Relaxed structures: amorphous SiO2/HfO2 with an oxide layer of 75% Mo and 25% Ga

Each slab has the added oxide between SiO2 below and HfO2 above. Learned potentials melted, quenched and relaxed it. DFT then relaxed only its middle, for up to 12 steps.

A slab (Ga2Hf24Mo6O117Si24), relaxed in r2SCAN:
173
Lattice="10.5 0 0 0 10.5 0 0 0 30" pbc="T T F"
O 6.755 5.609 5.174
O 3.919 6.022 5.165
O 9.316 6.219 5.182
O 10.026 8.776 5.181
O 8.464 3.611 5.349
O 1.366 6.71 5.347
O 8.96 0.891 5.563
Si 8.218 5.173 5.748
Si 10.4 7.28 5.749
Si 5.292 5.45 5.848
O 2.693 2.35 5.861
O 5.055 3.831 5.916
O 0.951 0.298 6.029
Si 9.948 10.167 6.031
Si 2.692 6.386 6.199
Si 8.991 2.382 6.268
Si 4.161 2.634 6.533
O 0.071 2.704 6.54
O 4.995 1.237 6.556
Si 1.38 1.749 6.627
O 3.12 7.67 7.093
O 5.401 6.365 7.215
O 5.299 9.043 7.167
O 2.547 5.173 7.292
O 8.339 5.241 7.367
O 10.437 7.407 7.38
O 9.418 9.768 7.529
O 8.08 2.36 7.622
Si 5.199 0.071 7.682
Si 4.609 7.704 7.75
O 3.86 3.095 8.055
O 1.715 1.569 8.19
O 6.625 0.3 8.39
Si 9.597 8.398 8.379
Si 3.162 4.442 8.62
O 8.208 7.57 8.649
O 3.906 0.121 8.66
Si 8.342 5.941 8.808
Si 7.554 1.497 8.896
Si 2.675 0.91 9.293
O 4.835 7.848 9.319
O 7.112 5.248 9.61
O 4.028 5.484 9.576
O 1.976 4.095 9.714
O 9.655 5.643 9.707
O 8.776 0.931 9.81
O 10.343 8.563 9.793
O 6.569 2.293 9.92
O 1.712 10.497 10.204
O 3.37 1.924 10.321
Si 4.448 6.823 10.501
Si 6.801 5.193 11.202
Si 1.797 4.359 11.326
Si 9.702 5.533 11.331
Si 8.907 0.628 11.404
O 5.701 6.339 11.437
Si 10.116 8.511 11.396
Si 6.384 2.271 11.536
O 3.64 7.849 11.476
O 0.183 4.294 11.659
O 8.846 9.507 11.697
Si 1.291 0.152 11.754
O 2.17 5.823 11.783
O 10.415 1.039 11.885
Si 3.45 1.959 11.922
O 6.245 3.838 11.869
O 10.064 7.006 11.944
O 8.226 5.343 11.958
O 7.687 1.45 12.124
O 5.024 1.695 12.229
O 0.909 9.128 12.202
O 2.705 3.359 12.262
O 2.521 0.787 12.579
Ga 2.739 7.149 12.84
O 4.22 6.178 13.82
O 6.438 9.92 14.248
O 1.586 7.184 14.339
O 0.159 4.854 14.522
O 3.315 9.068 14.454
O 6.517 4.546 14.856
O 6.352 7.328 15.134
O 4.979 1.421 15.249
Mo 5.184 5.918 15.223
O 7.674 1.721 15.3
Mo 0.493 6.242 15.383
Mo 6.251 0.365 15.604
O 9.461 7.159 15.788
Mo 7.4 3.376 16.014
O 4.216 4.592 16.047
Mo 3.42 8.835 16.136
O 4.018 7.114 16.337
O 8.915 3.992 16.401
Hf 7.707 7.594 16.64
O 4.742 9.877 16.721
O 1.449 5.763 16.864
Ga 2.74 4.279 17.003
O 1.898 9.246 16.98
O 7.183 9.594 17.007
O 1.853 2.768 17.184
O 6.791 5.893 17.187
O 6.589 2.776 17.461
O 8.102 7.682 18.646
O 3.083 4.801 18.735
O 0.216 0.704 18.929
O 2.756 0.681 18.904
O 2.822 7.776 18.946
O 7.968 1.102 18.98
Hf 1.465 2.335 19.034
O 0.283 7.773 18.973
O 5.637 7.84 19.041
O 5.585 0.947 19.067
O 8.031 4.071 19.083
O 0.466 4.311 19.128
Hf 6.714 9.636 19.118
O 5.64 4.16 19.226
Hf 6.76 5.977 19.24
Hf 1.597 9.491 19.166
Hf 1.566 6.129 19.309
Mo 6.85 2.566 19.537
Hf 4.064 0.786 20.449
Hf 9.383 7.794 20.404
Hf 9.416 0.756 20.469
O 2.974 2.639 20.468
Hf 9.499 4.315 20.494
Hf 4.061 4.379 20.491
Hf 4.149 7.821 20.48
O 8.198 9.524 20.468
O 8.252 6.062 20.613
O 2.947 9.53 20.739
O 0.14 2.481 20.89
O 8.069 2.537 20.931
O 0.223 6.086 20.944
O 2.908 6.074 20.854
O 5.458 6.068 20.908
O 0.209 9.548 20.902
O 5.47 9.604 20.878
O 5.526 2.494 20.957
O 4.319 0.802 22.602
O 9.569 0.807 22.6
O 4.323 4.303 22.602
O 9.572 4.308 22.601
O 4.325 7.808 22.605
O 9.576 7.8 22.603
O 1.594 0.801 22.796
O 6.843 0.803 22.799
O 1.598 4.303 22.798
O 6.847 4.303 22.797
O 1.603 7.801 22.796
O 6.85 7.801 22.798
Hf 0.48 2.553 23.083
Hf 5.729 2.553 23.086
Hf 0.482 6.053 23.087
Hf 5.733 6.052 23.087
Hf 0.482 9.55 23.083
Hf 5.731 9.551 23.087
Hf 3.065 0.801 24.185
Hf 8.314 0.803 24.184
Hf 3.065 4.3 24.186
Hf 8.317 4.303 24.186
Hf 3.068 7.801 24.188
Hf 8.319 7.801 24.186
O 1.916 2.55 24.612
O 4.356 2.552 24.555
O 7.166 2.554 24.613
O 9.607 2.555 24.552
O 4.36 6.05 24.556
O 1.919 6.052 24.616
O 7.17 6.052 24.615
O 9.611 6.052 24.558
O 1.918 9.55 24.612
O 4.36 9.553 24.56
O 7.168 9.551 24.613
O 9.609 9.554 24.551

A slab (Ga2Hf24Mo6O117Si24), relaxed in r2SCAN:
173
Lattice="10.5 0 0 0 10.5 0 0 0 30" pbc="T T F"
O 10.09 9.16 5.117
O 9.346 1.275 5.201
O 10.116 6.56 5.187
O 9.196 4.045 5.333
O 2.081 8.043 5.427
Si 0.441 7.893 5.698
O 7.469 5.895 5.867
Si 9.2 10.285 5.893
Si 9.087 5.543 5.978
O 4.703 9.292 6.017
O 7.614 9.796 5.989
Si 9.341 2.633 6.122
O 5.853 1.203 6.183
O 4.55 5.86 6.174
Si 3.198 8.731 6.499
Si 6.062 10.117 6.529
O 5.995 3.833 6.644
Si 6.083 5.442 6.64
O 0.166 2.857 7.024
Si 6.465 2.39 7.126
O 8.076 2.392 7.102
O 2.293 9.936 7.093
O 0.282 7.858 7.34
O 10.027 10.475 7.298
O 1.754 5.787 7.441
Si 3.392 6.002 7.375
O 9.614 5.577 7.555
O 3.493 7.612 7.652
Si 1.002 10.329 7.993
O 6.267 6.156 8.083
O 6.15 9.936 8.145
Si 0.398 6.431 8.15
O 3.85 4.76 8.345
O 1.461 1.271 8.574
O 6.029 2.026 8.644
Si 0.568 2.601 8.566
O 1.494 3.817 9.061
O 0.927 9.415 9.331
O 7.548 7.949 9.427
O 9.782 2.864 9.543
Si 3.004 4.042 9.527
Si 7.127 6.36 9.461
Si 6.614 9.311 9.593
O 8.274 5.191 9.679
O 0.361 6.828 9.706
O 3.62 2.633 9.916
O 7.493 0.133 10.067
Si 6.7 1.562 10.055
Si 1.086 8.191 10.322
Si 8.747 3.795 10.383
O 2.635 7.645 10.516
O 7.52 2.807 10.646
O 5.39 8.964 10.574
O 2.942 4.984 10.828
O 6.236 6.146 10.774
O 5.523 1.341 11.114
Si 3.959 1.722 11.195
O 3.169 0.354 11.308
Si 2.898 6.39 11.556
O 0.59 8.594 11.812
O 9.282 4.165 11.904
Ga 4.187 9.435 11.868
Si 5.779 6.129 12.301
O 4.273 6.677 12.307
O 3.865 2.658 12.527
O 5.801 4.567 12.742
O 1.758 6.499 12.7
Si 1.563 8.105 13.055
O 2.968 8.842 13.123
O 6.55 7.078 13.338
O 5.482 9.867 13.302
Si 5.011 3.349 13.422
O 9.57 6.509 13.627
Mo 9.509 4.704 13.675
O 8.782 9.123 13.706
O 6.204 2.238 13.766
O 0.455 4.06 14.228
Mo 5.912 0.581 14.508
O 0.812 8.2 14.498
O 4.293 3.762 14.785
Mo 9.444 8.07 14.798
O 8.282 4.393 14.904
Ga 6.178 7.351 15.08
O 7.257 0.083 15.406
O 4.529 0.884 15.577
O 8.02 7.264 15.642
O 3.573 6.484 15.724
O 6.03 5.749 15.933
O 2.823 9.435 16.348
O 5.343 8.418 16.351
O 9.734 9.209 16.35
Hf 4.415 4.591 16.508
O 9.996 5.88 16.525
O 1.259 0.967 16.553
Mo 3.268 7.818 16.835
Hf 7.826 5.353 16.923
O 2.094 4.584 17.098
Hf 3.313 0.894 17.209
Si 0.88 5.666 17.29
O 6.282 3.933 17.36
O 1.613 7.162 17.395
Mo 0.056 10.453 17.379
O 3.882 2.817 17.491
O 9.286 3.631 17.708
O 9.491 1.021 18.199
O 7.294 6.986 18.161
Hf 6.038 8.611 18.347
O 4.033 7.692 18.458
O 4.545 10.403 18.468
O 7.495 9.795 18.735
O 4.212 5.093 18.761
O 0.895 9.761 18.771
O 0.549 5.285 18.879
O 2.423 1.482 18.994
Hf 2.563 3.635 19.083
O 7.829 4.825 19.138
Hf 5.834 3.759 19.302
Mo 9.546 3.721 19.436
O 6.272 1.866 19.64
O 0.693 2.854 19.892
Hf 7.69 0.541 20.228
O 8.669 2.454 20.23
O 4.102 2.907 20.189
O 5.889 7.599 20.206
Hf 0.874 0.769 20.346
Hf 4.344 0.898 20.291
Hf 7.674 6.528 20.282
O 9.431 7.481 20.285
Hf 4.075 6.485 20.361
Hf 0.69 6.595 20.495
O 2.402 7.546 20.471
O 2.47 4.989 20.771
O 9.588 10.443 20.847
O 9.568 4.986 20.883
O 5.957 5.082 20.857
O 5.942 10.243 20.928
O 2.567 10.434 20.933
O 0.743 0.988 22.507
O 4.255 0.983 22.511
O 7.755 0.987 22.509
O 0.738 6.236 22.504
O 4.254 6.232 22.506
O 7.743 6.238 22.507
O 0.744 3.712 22.698
O 4.247 3.706 22.695
O 7.744 3.711 22.7
O 0.749 8.962 22.694
O 4.252 8.959 22.699
O 7.75 8.96 22.704
Hf 2.495 4.825 22.985
Hf 5.996 4.829 22.99
Hf 9.493 4.83 22.988
Hf 2.5 10.078 22.991
Hf 6.003 10.078 22.993
Hf 9.5 10.082 22.991
Hf 0.744 2.245 24.089
Hf 4.248 2.245 24.09
Hf 7.747 2.244 24.09
Hf 0.746 7.495 24.084
Hf 4.249 7.492 24.087
Hf 7.749 7.492 24.091
O 2.496 6.203 24.45
O 2.497 0.953 24.458
O 6.003 0.954 24.462
O 9.5 0.954 24.465
O 2.496 3.394 24.515
O 5.993 3.396 24.519
O 9.495 3.396 24.517
O 5.998 6.203 24.463
O 9.493 6.204 24.46
O 2.497 8.643 24.516
O 5.997 8.644 24.521
O 9.502 8.645 24.517

A slab (Ga2Hf24Mo6O117Si24), relaxed in r2SCAN:
173
Lattice="10.5 0 0 0 10.5 0 0 0 30" pbc="T T F"
O 8.869 8.301 5.147
O 10.175 5.834 5.269
O 0.759 0.532 5.405
O 6.502 7.397 5.394
O 6.655 10.052 5.397
O 6.299 2.237 5.534
O 0.396 3.266 5.45
O 8.28 4 5.549
O 0.887 8.255 5.709
Si 10.03 7.358 5.835
Si 7.415 8.677 5.792
Si 9.808 4.388 5.943
O 5.803 4.938 5.947
Si 6.811 3.659 6.14
Si 0.844 1.93 6.255
Si 6.358 0.833 6.378
Si 0.954 9.727 6.39
Si 6.037 6.415 6.59
O 2.39 1.992 6.818
O 4.859 0.7 7.095
O 2.43 9.941 7.059
O 4.779 7.23 7.232
O 7.738 0.859 7.277
O 9.678 7.114 7.398
O 7.6 8.695 7.434
O 10.159 9.803 7.412
Si 3.263 0.778 7.529
O 10.222 1.77 7.455
O 9.866 4.404 7.558
O 6.827 3.411 7.737
O 7.197 6.24 7.748
Si 9.21 0.554 7.924
Si 8.287 7.394 8.167
O 2.878 5.903 8.299
O 4.265 3.652 8.556
Si 3.914 7.117 8.575
Si 5.806 3.347 8.995
O 3.127 0.76 9.119
O 1.546 3.763 9.079
Si 10.483 4.28 9.058
O 3.296 8.532 9.093
Si 2.999 4.5 9.158
O 9.057 0.201 9.5
O 5.935 1.833 9.548
O 0.089 5.758 9.689
O 4.998 6.741 9.707
O 8.704 7.558 9.733
Si 3.38 9.9 9.973
O 9.514 3.448 10.102
O 6.122 4.427 10.151
Si 9.999 6.967 10.549
O 4.832 10.129 10.626
O 3.536 4.847 10.663
Si 5.058 5.515 10.762
Si 5.737 0.935 10.871
O 0.746 7.9 10.937
Si 8.713 0.136 11.076
O 2.256 9.915 11.119
O 7.14 0.29 11.297
Si 9.118 2.945 11.616
O 9.485 1.38 11.745
Si 1.888 8.549 11.901
O 9.488 6.349 11.992
O 8.922 9.321 12.041
O 5.306 1.881 12.096
O 7.601 3.249 12.092
O 5.556 6.057 12.156
O 3.225 7.75 12.243
O 10.13 3.629 12.718
O 1.65 5.609 12.822
Si 6.346 2.708 13.056
Mo 0.03 5.36 13.167
Ga 4.695 7.237 13.22
O 5.99 8.656 13.33
O 1.16 8.998 13.311
Mo 7.746 8.969 13.546
O 5.348 3.817 13.697
O 8.343 7.505 14.079
O 7.005 1.778 14.152
O 10.343 5.73 14.839
O 4.768 6.154 14.783
O 8.048 10.05 14.91
Mo 1.873 9.113 15.018
Si 5.321 4.616 15.104
O 3.453 8.278 15.082
O 1.989 0.209 15.538
Ga 7.722 1.308 15.719
O 6.683 4.256 15.867
O 9.505 1.696 16.111
O 0.791 8.21 16.058
O 4.309 4.244 16.385
O 1.687 2.822 16.525
O 8.411 6.354 16.527
O 2.093 5.76 16.579
Hf 3.81 6.785 16.675
Hf 10.419 6.501 16.911
O 9.903 4.248 17.066
O 6.804 1.796 17.206
Mo 0.08 2.657 17.223
O 5.786 6.566 17.183
O 6.689 9.008 17.21
Mo 7.354 7.364 17.574
Hf 6.049 3.534 17.667
O 9.352 8.219 17.776
O 3.532 8.472 17.754
Hf 2.674 4.191 17.92
O 7.371 4.79 18.529
O 3.764 5.799 18.608
O 1.378 9.769 18.638
O 10.357 1.334 18.65
O 4.201 3.021 18.671
O 0.603 6.124 18.657
O 4.402 0.193 18.854
O 1.042 3.461 18.896
Hf 9.835 9.65 19.105
Hf 6.072 9.539 19.17
O 7.911 10.419 19.171
O 7.244 7.608 19.341
Mo 2.943 9.315 19.328
O 6.428 2.809 20.101
O 4.799 8.318 20.068
O 2.401 7.872 20.266
Hf 4.24 1.708 20.352
Hf 7.7 4.629 20.401
O 10.195 8.34 20.433
Hf 0.49 2.197 20.485
O 9.067 3.013 20.528
Hf 4.168 6.449 20.501
Hf 0.615 6.618 20.544
Hf 7.804 1.385 20.564
O 2.471 2.409 20.718
O 2.933 10.458 20.817
O 6.015 0.299 20.925
O 9.706 0.483 20.945
O 5.887 5.428 20.98
O 2.442 5.503 21.033
O 9.462 5.514 20.993
O 0.747 1.491 22.631
O 4.25 1.487 22.63
O 7.755 1.49 22.635
O 0.75 6.742 22.643
O 4.253 6.737 22.64
O 7.758 6.739 22.639
O 0.754 4.215 22.839
O 4.25 4.21 22.829
O 7.755 4.213 22.834
O 0.754 9.462 22.831
O 4.255 9.46 22.825
O 7.759 9.462 22.828
Hf 2.505 0.077 23.111
Hf 6.006 0.078 23.114
Hf 9.506 0.081 23.117
Hf 2.503 5.329 23.126
Hf 6.003 5.328 23.12
Hf 9.504 5.331 23.127
Hf 0.752 2.739 24.221
Hf 4.251 2.739 24.216
Hf 7.753 2.742 24.221
Hf 0.755 7.995 24.226
Hf 4.256 7.993 24.221
Hf 7.757 7.993 24.221
O 2.5 1.446 24.582
O 6.002 1.446 24.587
O 9.502 1.449 24.591
O 5.999 3.888 24.644
O 2.505 6.7 24.597
O 6.008 6.698 24.591
O 9.504 6.701 24.601
O 2.508 9.143 24.644
O 6.006 9.14 24.642
O 9.506 9.145 24.649
O 2.504 3.888 24.654
O 9.502 3.89 24.653

A slab (Ga2Hf24Mo6O117Si24), relaxed in r2SCAN:
173
Lattice="10.5 0 0 0 10.5 0 0 0 30" pbc="T T F"
O 4.819 0.511 5.149
O 2.461 5.691 5.313
O 5.513 8.206 5.301
O 1.726 8.403 5.416
O 7.354 10.024 5.417
O 10.147 10.12 5.389
O 2.208 0.648 5.477
O 3.628 3.132 5.503
O 5.112 5.533 5.49
O 7.657 6.452 5.454
O 10.402 6.494 5.683
Si 5.764 9.775 5.744
Si 3.611 1.467 5.826
Si 3.704 4.766 5.915
Si 6.106 6.777 5.893
Si 1.202 9.896 5.896
Si 1.471 6.856 5.95
Si 8.765 9.824 6.234
Si 8.962 6.721 6.425
O 8.879 8.307 6.83
O 8.666 0.412 7.423
O 3.866 1.414 7.426
O 5.441 9.821 7.351
O 3.632 4.993 7.536
O 6.324 6.992 7.498
O 1.096 9.805 7.5
O 8.414 3.063 7.571
O 1.766 6.825 7.559
O 8.94 5.704 7.704
Si 5.03 0.634 8.243
Si 7.987 1.631 8.22
O 6.371 1.542 8.293
Si 3.048 6.274 8.381
Si 8.961 4.293 8.501
O 4.09 7.516 8.579
O 0.04 3.918 8.862
Si 5.654 7.345 8.915
Si 0.945 10.137 9.098
O 0.78 1.268 9.2
O 4.491 0.488 9.707
O 7.837 4.364 9.708
O 8.541 1.639 9.765
Si 0.816 2.776 9.794
O 2.617 5.667 9.752
O 6.099 8.636 9.756
O 5.026 3.673 9.932
O 5.897 6.087 9.871
O 10.22 9.421 9.904
O 2.212 9.54 9.939
O 2.37 3.03 10.147
Si 6.329 4.617 10.324
Si 3.781 3.32 10.928
O 8.142 8.646 11.236
Si 4.817 0.529 11.282
Si 8.967 1.846 11.325
O 10.446 2.78 11.259
Si 2.364 5.897 11.3
Si 6.571 8.878 11.3
Si 2.647 9.07 11.433
Si 9.546 9.377 11.403
O 6.331 0.001 11.585
O 0.846 5.548 11.576
O 2.704 7.452 11.627
O 4.257 1.985 11.758
O 4.055 9.723 11.827
O 9.417 0.414 11.905
O 6.3 4.532 11.924
O 3.345 4.631 11.905
O 7.993 2.678 12.23
O 5.92 7.781 12.29
O 10.202 8.47 12.588
O 1.767 9.75 12.604
Ga 0.323 4.235 12.679
O 9.212 4.725 13.308
Mo 7.493 4.258 13.401
Si 5.617 7.007 13.7
O 4.172 6.321 13.836
O 6.798 5.92 14.008
Mo 0.954 8.725 13.991
O 1.458 4.341 14.07
Ga 3.331 4.719 14.115
O 4.309 3.242 14.461
O 0.99 7.021 14.539
O 10.146 2.092 14.739
O 7.177 3.269 14.702
O 5.648 8.265 14.78
O 2.788 8.909 14.938
O 0.258 9.804 15.054
O 8.699 8.28 15.53
O 2.203 1.696 15.938
O 9.261 5.566 15.943
Mo 4.325 8.979 15.852
Hf 0.802 5.499 15.976
O 4.656 0.11 16.193
Mo 0.467 1.945 16.214
O 2.781 4.734 16.152
Hf 3.795 3.032 16.326
Mo 8.664 7.134 16.763
O 5.553 3.85 17.026
O 0.381 3.612 17.053
O 6.929 6.882 17.078
O 0.423 6.926 17.23
O 10.263 0.727 17.302
O 4.29 8.047 17.35
O 4.016 2.529 18.394
O 9.027 7.977 18.418
Mo 5.508 3.748 18.814
O 4.345 5.394 18.795
Hf 5.659 7.103 18.835
O 1.668 1.931 18.901
O 6.711 2.42 19.044
O 1.699 5.472 19.004
O 6.514 8.832 19
O 6.768 5.248 19.084
O 1.3 9.012 19.133
Hf 0.597 3.713 19.236
Hf 0.391 0.365 19.301
Hf 0.291 7.101 19.321
O 9.693 5.168 19.382
O 9.78 2.326 19.828
O 9.136 10.438 20.013
O 3.969 0.131 20.149
O 4.084 7.451 20.192
Hf 3.18 1.922 20.324
Hf 3.113 5.53 20.414
Hf 7.895 8.883 20.373
Hf 7.97 1.781 20.534
O 4.439 3.627 20.523
Hf 2.878 9.038 20.509
Hf 8.124 5.545 20.578
O 9.347 7.316 20.756
O 1.775 3.704 20.902
O 6.771 7.087 20.902
O 1.562 0.308 20.989
O 1.68 7.137 20.964
O 6.904 0.159 21.057
O 7.392 3.691 21.096
O 2.882 1.936 22.614
O 8.135 1.936 22.632
O 2.878 5.434 22.613
O 8.13 5.44 22.631
O 2.884 8.949 22.615
O 8.139 8.946 22.632
O 0.353 1.936 22.818
O 5.609 1.938 22.824
O 0.35 5.435 22.815
O 5.604 5.44 22.818
O 0.356 8.938 22.82
O 5.61 8.941 22.823
Hf 1.47 0.188 23.1
Hf 6.724 0.189 23.117
Hf 1.466 3.686 23.098
Hf 6.72 3.689 23.114
Hf 1.465 7.187 23.096
Hf 6.72 7.189 23.115
Hf 4.13 1.937 24.205
Hf 9.387 1.934 24.215
Hf 4.128 5.437 24.202
Hf 9.384 5.434 24.214
Hf 4.132 8.941 24.203
Hf 9.389 8.936 24.215
O 0.036 0.185 24.635
O 2.839 0.193 24.576
O 5.279 0.188 24.637
O 8.093 0.188 24.593
O 0.032 3.685 24.632
O 2.835 3.689 24.571
O 5.275 3.691 24.632
O 8.089 3.687 24.588
O 0.032 7.182 24.63
O 2.836 7.19 24.566
O 5.275 7.188 24.634
O 8.09 7.189 24.588

A slab (Ga2Hf24Mo6O117Si24), relaxed in r2SCAN:
173
Lattice="10.5 0 0 0 10.5 0 0 0 30" pbc="T T F"
O 3.032 5.545 5.192
O 1.016 7.548 5.227
O 3.666 2.724 5.269
O 10.329 9.98 5.418
O 8.821 7.913 5.494
O 6.169 8.656 5.617
O 4.324 0.111 5.654
O 1.853 0.997 5.8
O 9.912 2.078 5.914
O 6.963 6.157 5.857
Si 2.386 6.914 5.874
O 3.54 8.05 5.855
Si 10.304 8.427 5.896
Si 3.625 4.202 5.959
Si 3.38 1.358 6.121
Si 0.332 0.782 6.236
Si 7.364 7.682 6.161
Si 4.714 9.126 6.199
O 7.902 3.769 6.346
O 5.187 4.408 6.326
O 10.488 4.592 6.638
Si 6.7 4.818 6.703
Si 9.413 3.357 6.781
O 2.556 3.998 7.182
O 1.871 6.428 7.358
O 10.494 8.426 7.526
Si 1.29 4.928 7.594
O 3.558 1.579 7.728
O 0.295 0.471 7.839
O 7.48 7.823 7.76
O 4.841 9.188 7.8
O 9.469 2.91 8.342
O 6.757 5.049 8.315
Si 10.331 9.633 8.615
O 4.723 3.605 8.942
O 8.751 9.805 8.905
Si 4.279 2.035 9.085
O 0.71 4.761 9.098
Si 7.742 8.571 9.149
O 5.398 0.87 9.286
Si 5.075 9.781 9.27
Si 10.258 3.522 9.62
Si 6.062 4.328 9.604
O 6.377 9.045 9.856
O 0.69 9.228 9.927
O 0.837 2.427 10.132
O 8.445 7.613 10.223
O 3.782 9.381 10.168
O 3.354 1.866 10.394
O 6.794 3.128 10.413
O 8.413 1.093 10.783
O 9.239 3.842 10.814
O 5.9 5.479 10.762
Si 2.113 2.591 11.096
O 2.539 4.148 11.33
O 3.291 7.135 11.54
Si 0.562 9.283 11.536
Si 3.525 8.738 11.619
Mo 8.093 2.454 11.658
Si 8.589 7.651 11.831
O 10.413 0.168 11.935
O 10.122 8.093 12.126
Si 6.6 5.65 12.244
O 2.08 9.283 12.236
O 8.15 6.159 12.251
O 1.756 1.922 12.511
Mo 2.641 5.617 12.461
O 4.803 9.162 12.531
O 7.539 8.681 12.602
O 9.603 2.4 12.928
Si 0.301 1.329 13.002
O 5.766 6.809 13.008
O 7.07 1.785 13.05
O 6.591 4.285 13.056
O 1.128 5.904 13.15
Si 6.059 8.38 13.216
O 3.659 5.244 13.749
O 0.569 0.584 14.391
Hf 6.333 2.962 14.517
O 4.433 2.639 14.644
Ga 1.901 9.896 14.67
O 3.291 8.535 14.763
O 5.943 8.682 14.835
O 1.821 2.995 14.954
O 0.727 8.467 14.969
O 8.649 6.906 15.198
O 3.059 0.535 15.522
Si 3.172 2.132 15.482
O 7.121 4.149 15.93
O 10.138 4.729 15.934
Mo 9.757 8.126 15.897
Mo 4.524 8.272 16.009
O 6.572 1.422 16.059
O 2.226 5.443 16.211
O 4.699 6.583 16.303
O 8.944 9.552 16.297
Mo 1.153 3.967 16.359
Hf 8.265 5.471 16.72
O 3.137 2.756 16.993
O 0.378 2.553 17.25
O 2.923 8.1 17.307
O 10.262 7.254 17.424
O 7.19 6.879 17.585
O 5.155 9.223 17.552
Mo 6.786 1.549 17.801
Hf 3.082 6.107 17.879
O 8.235 2.42 18.199
O 1.668 4.407 18.38
O 7.166 0.002 18.65
O 5.405 2.282 18.6
O 8.96 4.762 18.567
O 4.406 4.777 18.682
O 1.353 9.565 18.813
Hf 6.613 8.219 18.913
Hf 3.293 2.856 18.978
Hf 3.433 9.225 18.974
Hf 10.163 2.926 19.064
O 3.339 0.758 19.248
O 8.686 8.568 19.174
Hf 0.144 7.98 19.314
O 4.616 7.401 19.39
O 1.913 6.754 19.468
O 1.511 2.287 19.816
O 9.783 1.169 19.933
O 6.876 6.675 20.259
Hf 1.422 0.352 20.396
Hf 8.424 5.437 20.406
Hf 5.128 5.54 20.407
Hf 8.467 10.179 20.384
Ga 1.324 5.316 20.577
O 10.121 6.543 20.585
O 10.235 4.069 20.804
O 6.669 4.246 20.804
O 3.124 4.319 20.795
O 6.719 9.29 20.813
O 2.887 9.33 20.877
O 10.323 9.374 20.896
O 1.411 0.091 22.499
O 4.918 0.093 22.494
O 8.421 0.087 22.503
O 1.407 5.338 22.499
O 4.916 5.338 22.495
O 8.412 5.337 22.499
O 1.411 2.814 22.688
O 4.914 2.817 22.689
O 8.412 2.81 22.688
O 1.415 8.066 22.691
O 4.919 8.068 22.679
O 8.421 8.063 22.691
Hf 3.162 3.934 22.981
Hf 6.665 3.934 22.983
Hf 10.16 3.933 22.981
Hf 3.168 9.185 22.977
Hf 6.672 9.186 22.977
Hf 10.168 9.186 22.988
Hf 1.413 1.349 24.08
Hf 8.414 1.349 24.084
Hf 4.915 1.351 24.078
Hf 1.412 6.6 24.08
Hf 4.915 6.603 24.073
Hf 8.414 6.598 24.081
O 3.17 0.061 24.445
O 6.666 0.062 24.447
O 3.163 5.314 24.445
O 10.168 0.06 24.46
O 3.162 2.502 24.508
O 6.663 2.503 24.512
O 10.162 2.501 24.509
O 6.665 5.312 24.451
O 10.162 5.309 24.451
O 3.168 7.752 24.502
O 6.663 7.753 24.503
O 10.165 7.751 24.516
